Relaxed structures: P4/nmm LaOF(100) on I-42d ZnSiAs2(101)

3 cells of LaOF(100) on 2 of ZnSiAs2(101), with [001] along [010]; the film is strained by +0.6% and −3.5% in the plane and +1.3% along its normal. The learned potential PET-MAD placed the film on the substrate, for up to three pairs of terminations. DFT then relaxed up to 6 Å on each side of the interface, with the rest of the substrate held and the rest of the film rigid, and the same atoms of each slab alone.

The interface (40 As, 27 F, 27 La, 27 O, 20 Si and 20 Zn atoms), relaxed in r2SCAN+rVV10:
161
Lattice="5.5918 0 0 0 12.2522 0 0 0 57.6" pbc="T T F"
As 1.811 1.494 7.239
Zn 0.092 0.059 7.755
Zn 0.426 3.081 8.472
As 1.569 5.228 8.642
As 4.024 11.009 8.731
Si 2.779 0.737 9.254
As 1.378 8.838 9.688
Si 0.317 6.821 9.775
As 4.142 2.592 9.932
Si 2.823 4.456 10.5
Si 5.558 10.576 10.519
As 1.399 0.14 11.109
As 4.135 6.328 11.145
Zn 2.725 8.251 11.724
Zn 0.024 2.031 11.792
As 1.479 3.9 12.384
As 4.254 10.025 12.405
Zn 0 5.745 13.016
Zn 2.796 11.871 13.016
As 4.194 1.502 13.701
As 1.398 7.628 13.701
Si 2.796 3.32 14.26
Si 0 9.446 14.26
As 4.123 5.171 14.882
As 1.327 11.297 14.882
Si 0 0.895 15.504
Si 2.796 7.021 15.504
As 1.398 2.713 16.063
As 4.194 8.84 16.063
Zn 0 4.596 16.748
Zn 2.796 10.722 16.748
As 4.264 0.321 17.37
As 1.468 6.447 17.37
Zn 2.796 2.171 17.992
Zn 0 8.297 17.992
As 4.194 4.054 18.676
As 1.398 10.18 18.676
Si 2.796 5.872 19.236
Si 0 11.998 19.236
As 1.327 1.597 19.857
As 4.123 7.723 19.857
Si 0 3.447 20.479
Si 2.796 9.573 20.479
As 1.398 5.266 21.038
As 4.194 11.392 21.038
Zn 2.796 1.022 21.723
Zn 0 7.148 21.723
As 4.264 2.873 22.345
As 1.468 8.999 22.345
Zn 2.796 4.723 22.967
Zn 0 10.849 22.967
As 1.398 0.48 23.652
As 4.194 6.606 23.652
Si 0 2.298 24.211
Si 2.796 8.424 24.211
As 1.327 4.149 24.833
As 4.123 10.275 24.833
Si 0 5.999 25.455
Si 2.796 12.125 25.455
As 4.194 1.691 26.014
As 1.398 7.817 26.014
Zn 2.809 3.577 26.679
Zn 0.026 9.723 26.655
As 4.276 5.417 27.337
As 1.464 11.58 27.294
Zn 5.534 1.105 28.013
Zn 2.784 7.247 27.959
As 4.175 9.163 28.489
As 1.334 3.038 28.615
Si 2.795 10.988 29.133
Si 0.01 4.922 29.235
As 1.411 6.681 29.899
Si 3.112 2.486 29.965
As 4.171 0.463 30.054
Si 5.569 8.556 30.285
As 1.178 10.582 30.781
As 4.365 4.077 31.101
Zn 2.933 5.976 31.819
As 4.353 7.914 32.102
Zn 2.92 9.733 32.185
O 2.287 5.783 33.666
O 2.173 1.761 33.962
La 1.012 3.721 33.961
O 2.315 9.984 33.979
La 1.022 12.033 34.02
F 5.078 1.737 34.056
La 1.056 7.856 34.088
F 5.273 9.997 34.345
F 5.299 5.787 34.385
La 3.463 1.766 35.935
O 2.209 3.844 35.93
F 5.045 3.723 36.029
La 3.497 5.808 35.964
O 2.284 7.846 35.997
La 3.515 9.95 36.017
O 2.222 11.971 35.984
F 5.08 7.888 36.068
F 5.045 12.04 36.057
O 2.267 1.774 38.041
F 5.052 5.83 38.029
F 5.057 1.763 38.083
La 1.041 3.795 38.061
O 2.277 5.832 38.053
La 1.056 7.876 38.078
O 2.267 9.923 38.061
F 5.068 9.936 38.076
La 1.043 11.985 38.07
La 3.485 1.754 40.111
O 2.27 3.805 40.112
F 5.07 3.803 40.113
La 3.485 5.838 40.111
O 2.27 7.889 40.112
F 5.07 7.887 40.113
La 3.485 9.922 40.111
O 2.27 11.973 40.112
F 5.07 11.971 40.113
O 2.283 1.766 42.167
F 5.072 1.765 42.167
La 1.064 3.816 42.167
O 2.283 5.85 42.167
F 5.072 5.849 42.167
La 1.064 7.9 42.167
O 2.283 9.934 42.167
F 5.072 9.933 42.167
La 1.064 11.984 42.167
La 3.485 1.754 44.221
O 2.27 3.805 44.222
F 5.07 3.803 44.223
La 3.485 5.838 44.221
O 2.27 7.889 44.222
F 5.07 7.887 44.223
La 3.485 9.922 44.221
O 2.27 11.973 44.222
F 5.07 11.971 44.223
O 2.281 1.759 46.281
F 5.064 1.758 46.281
La 1.061 3.801 46.251
O 2.281 5.843 46.281
F 5.064 5.842 46.281
La 1.061 7.885 46.251
O 2.281 9.927 46.281
F 5.064 9.926 46.281
La 1.061 11.969 46.251
F 5.055 3.8 48.333
F 5.055 7.884 48.333
F 5.055 11.968 48.333
La 3.466 1.758 48.405
O 2.222 3.799 48.358
La 3.466 5.842 48.405
O 2.222 7.883 48.358
La 3.466 9.926 48.405
O 2.222 11.967 48.358
F 5.058 1.758 50.293
La 1.03 3.803 50.293
F 5.058 5.842 50.293
La 1.03 7.887 50.293
F 5.058 9.926 50.293
La 1.03 11.971 50.293
O 2.165 1.755 50.365
O 2.165 5.839 50.365
O 2.165 9.923 50.365

The strained slab of P4/nmm LaOF(100) alone (27 F, 27 La and 27 O atoms), relaxed in r2SCAN+rVV10:
81
Lattice="5.5918 0 0 0 12.2522 0 0 0 30.24" pbc="T T F"
O 2.14 1.764 6.945
O 2.14 5.848 6.945
O 2.141 9.932 6.944
F 5.053 1.764 6.987
La 1.021 3.805 7.039
F 5.053 5.848 6.987
La 1.021 7.89 7.039
F 5.052 9.932 6.986
La 1.021 11.973 7.039
La 3.462 1.764 8.887
O 2.224 3.806 8.948
La 3.462 5.848 8.887
O 2.224 7.89 8.948
La 3.462 9.932 8.887
O 2.224 11.974 8.948
F 5.048 3.806 8.968
F 5.048 7.889 8.968
F 5.048 11.974 8.968
O 2.258 1.764 11.011
F 5.047 1.763 11.01
La 1.036 3.806 11.037
O 2.258 5.848 11.011
F 5.047 5.847 11.01
La 1.036 7.889 11.037
O 2.258 9.932 11.011
F 5.047 9.931 11.01
La 1.036 11.974 11.037
La 3.473 1.759 13.067
O 2.258 3.809 13.067
F 5.058 3.807 13.068
La 3.473 5.843 13.067
O 2.258 7.894 13.067
F 5.058 7.891 13.068
La 3.473 9.927 13.067
O 2.258 11.978 13.067
F 5.058 11.976 13.068
O 2.271 1.771 15.122
F 5.06 1.77 15.122
La 1.052 3.82 15.122
O 2.271 5.855 15.122
F 5.06 5.854 15.122
La 1.052 7.904 15.122
O 2.271 9.939 15.122
F 5.06 9.938 15.122
La 1.052 11.989 15.122
La 3.473 1.759 17.177
O 2.258 3.809 17.177
F 5.058 3.807 17.178
La 3.473 5.843 17.177
O 2.258 7.894 17.177
F 5.058 7.891 17.178
La 3.473 9.927 17.177
O 2.258 11.978 17.177
F 5.058 11.976 17.178
O 2.269 1.764 19.236
F 5.052 1.763 19.236
La 1.049 3.806 19.206
O 2.269 5.848 19.236
F 5.052 5.847 19.236
La 1.049 7.89 19.206
O 2.269 9.932 19.236
F 5.052 9.931 19.236
La 1.049 11.974 19.206
O 2.21 3.804 21.313
F 5.043 3.805 21.288
O 2.21 7.888 21.313
F 5.043 7.889 21.288
O 2.21 11.972 21.313
F 5.043 11.973 21.288
La 3.454 1.763 21.36
La 3.454 5.847 21.36
La 3.454 9.931 21.36
F 5.046 1.763 23.248
La 1.018 3.807 23.248
F 5.046 5.847 23.248
La 1.018 7.891 23.248
F 5.046 9.931 23.248
La 1.018 11.976 23.248
O 2.153 1.76 23.32
O 2.153 5.844 23.32
O 2.153 9.928 23.32
